Relaxed structures from a DFT study of the aqueous equilibrium [AsO2(OH)2]⁻ + C2H5NO2 + H2O ⇌ [As(C2H4NO2)(OH)5]⁻; ligand, in any protonation state: glycinate

They can include metastable forms and fragments. Learned potentials proposed many of the starting structures.

A dissolved species (1 As, 2 C, 5 H, 1 N and 5 O atoms, charge -1, singlet), relaxed in B3LYP-D4 in a continuum of water:
14
pbc="F F F"
As -0.479 1.78 0.192
N -0.921 -0.109 -0.312
C 0.171 -0.977 -0.833
C 1.205 -1.408 0.216
O 2.048 -2.241 -0.179
O 1.144 -0.915 1.382
H -1.373 -0.543 0.505
H -1.654 -0.025 -1.03
H -0.292 -1.876 -1.263
H 0.683 -0.436 -1.641
O 0.699 2.226 -0.872
O 0.126 1.441 1.802
O -1.937 2.543 0.282
H 0.58 0.537 1.75

A dissolved species (1 As, 2 C, 9 H, 1 N and 7 O atoms, charge -1, singlet), relaxed in B3LYP-D4 in a continuum of water:
20
pbc="F F F"
As 1.109 0.036 -0.494
N -0.373 -0.556 0.907
C -1.466 0.361 1.283
C -2.503 0.572 0.174
O -2.44 -0.161 -0.855
O -3.371 1.45 0.393
H 0.171 -0.79 1.741
H -0.765 -1.439 0.564
H -1.039 1.326 1.579
H -1.997 -0.053 2.156
O 0.376 1.699 -0.603
O 1.851 -1.62 -0.142
O 2.018 0.695 0.954
O 2.402 0.473 -1.705
O 0.035 -0.653 -1.801
H -0.205 1.729 -1.379
H 1.476 -2.251 -0.776
H 2.607 0 1.286
H 3.027 -0.267 -1.761
H -0.911 -0.551 -1.52

A dissolved species (1 As, 2 C, 9 H, 1 N and 7 O atoms, charge -1, singlet), relaxed in B3LYP-D4 in a continuum of water:
20
pbc="F F F"
As 0.318 0.106 -1.151
N 0.078 0.669 0.881
C -0.055 -0.359 1.93
C -1.402 -1.09 1.904
O -1.512 -2.071 2.678
O -2.313 -0.643 1.148
H -0.724 1.307 0.917
H 0.907 1.239 1.071
H 0.043 0.12 2.917
H 0.761 -1.084 1.829
O 2.122 0.071 -0.775
O 0.523 -0.31 -2.915
O -1.492 0.156 -1.298
O 0.243 -1.655 -0.696
O 0.47 1.921 -1.456
H 2.511 0.923 -1.027
H 0.692 0.513 -3.4
H -1.887 -0.114 -0.429
H 1.137 -1.962 -0.48
H -0.417 2.264 -1.649

A dissolved species (1 As, 2 C, 9 H, 1 N and 7 O atoms, charge -1, singlet), relaxed in B3LYP-D4 in a continuum of water:
20
pbc="F F F"
As -1.229 -0.084 0.164
N 0.664 0.837 0.434
C 1.905 0.048 0.54
C 2.342 -0.603 -0.776
O 3.332 -1.37 -0.708
O 1.714 -0.305 -1.835
H 0.538 1.381 1.292
H 0.752 1.523 -0.323
H 1.775 -0.726 1.306
H 2.722 0.711 0.867
O -0.946 -0.052 -1.637
O -1.403 -0.094 1.978
O -0.432 -1.717 0.385
O -2.908 -0.767 -0.06
O -1.826 1.667 0.174
H 0.033 -0.113 -1.802
H -1.842 0.729 2.246
H -0.248 -2.088 -0.491
H -3.04 -0.936 -1.007
H -1.903 1.957 -0.749

A dissolved species with 12 outer waters (1 As, 2 C, 33 H, 1 N and 19 O atoms, charge -1, singlet), relaxed in B3LYP-D4 in a continuum of water:
56
pbc="F F F"
As -1.223 -0.275 1.129
N 0.51 0.847 0.979
C 1.823 0.202 1.135
C 2.172 -0.806 0.047
O 3.108 -1.607 0.296
O 1.542 -0.759 -1.053
H 0.436 1.576 1.71
H 0.456 1.366 0.085
H 1.875 -0.286 2.115
H 2.604 0.982 1.11
O -1.129 -0.503 -0.694
O -1.169 0.019 2.937
O -0.279 -1.778 1.463
O -2.819 -1.202 1.191
O -2.125 1.323 0.92
H -0.183 -0.594 -0.957
H -1.572 0.875 3.154
H -0.424 -2.45 0.751
H -3.537 -0.551 1.238
H -2.25 1.564 -0.026
O -0.711 -3.793 -0.382
H -0.104 -3.604 -1.136
H -1.61 -3.543 -0.691
O -2.144 2.999 3.004
H -2.851 3.66 3.039
H -2.255 2.515 2.147
O 1.15 -3.155 -2.343
H 1.947 -3.632 -2.023
H 1.293 -2.252 -1.972
O -2.971 -0.423 -2.589
H -2.249 -0.512 -1.907
H -2.549 -0.622 -3.437
O -2.543 2.174 -1.715
H -3.232 2.834 -1.881
H -2.824 1.353 -2.182
O 1.833 1.18 -2.975
H 1.464 0.827 -3.799
H 1.778 0.437 -2.332
O 0.183 2.673 -1.357
H 0.713 2.204 -2.042
H -0.762 2.531 -1.578
O 1.089 4.539 0.411
H 2.03 4.681 0.229
H 0.791 3.888 -0.272
O 4.301 -1.782 2.759
H 3.872 -1.706 1.872
H 5.042 -2.389 2.622
O -3.34 -2.905 -0.89
H -3.192 -2.292 -0.127
H -3.364 -2.303 -1.655
O 0.619 3.181 2.795
H 0.806 3.715 1.989
H -0.351 3.258 2.928
O 3.525 -3.945 -1.067
H 3.398 -3.097 -0.572
H 3.403 -4.641 -0.403

A dissolved species with 12 outer waters (1 As, 2 C, 29 H, 1 N and 17 O atoms, charge -1, singlet), relaxed in B3LYP-D4 in a continuum of water:
50
pbc="F F F"
As -0.854 1.664 -0.742
N -1.263 -0.218 -0.497
C -0.308 -1.219 -1.035
C 1.076 -1.226 -0.394
O 1.905 -2.018 -0.906
O 1.3 -0.483 0.606
H -1.446 -0.365 0.537
H -2.188 -0.375 -0.983
H -0.753 -2.212 -0.875
H -0.206 -1.072 -2.116
O -0.041 1.809 -2.177
O 0.166 1.931 0.655
O -2.278 2.489 -0.529
H 0.701 1.096 0.775
O 2.851 -1.094 4.409
H 3.338 -1.86 4.747
H 3.265 -0.893 3.53
O -0.101 0.117 -4.381
H 0.681 -0.438 -4.189
H -0.157 0.716 -3.603
O -1.865 -0.616 2.186
H -1.073 -1.013 2.61
H -1.991 0.249 2.647
O -2.638 3.813 1.784
H -2.517 3.346 0.916
H -3.559 4.115 1.784
O 0.536 -1.791 2.983
H 1.244 -1.586 3.634
H 0.871 -1.388 2.156
O 2.214 -1.349 -3.568
H 2.838 -1.904 -4.058
H 2.114 -1.766 -2.682
O -4.122 1.947 -2.431
H -3.467 2.227 -1.74
H -4.978 2.282 -2.124
O -2.154 1.77 3.527
H -2.873 1.739 4.176
H -2.375 2.531 2.931
O 4.373 -2.562 0.149
H 3.472 -2.385 -0.223
H 4.318 -3.454 0.523
O 3.75 -0.462 1.897
H 2.882 -0.395 1.434
H 4.167 -1.218 1.427
O 2.659 1.216 -2.338
H 2.634 0.364 -2.816
H 1.709 1.447 -2.224
O -3.619 -0.686 -1.91
H -3.916 0.234 -2.13
H -4.322 -1.053 -1.352
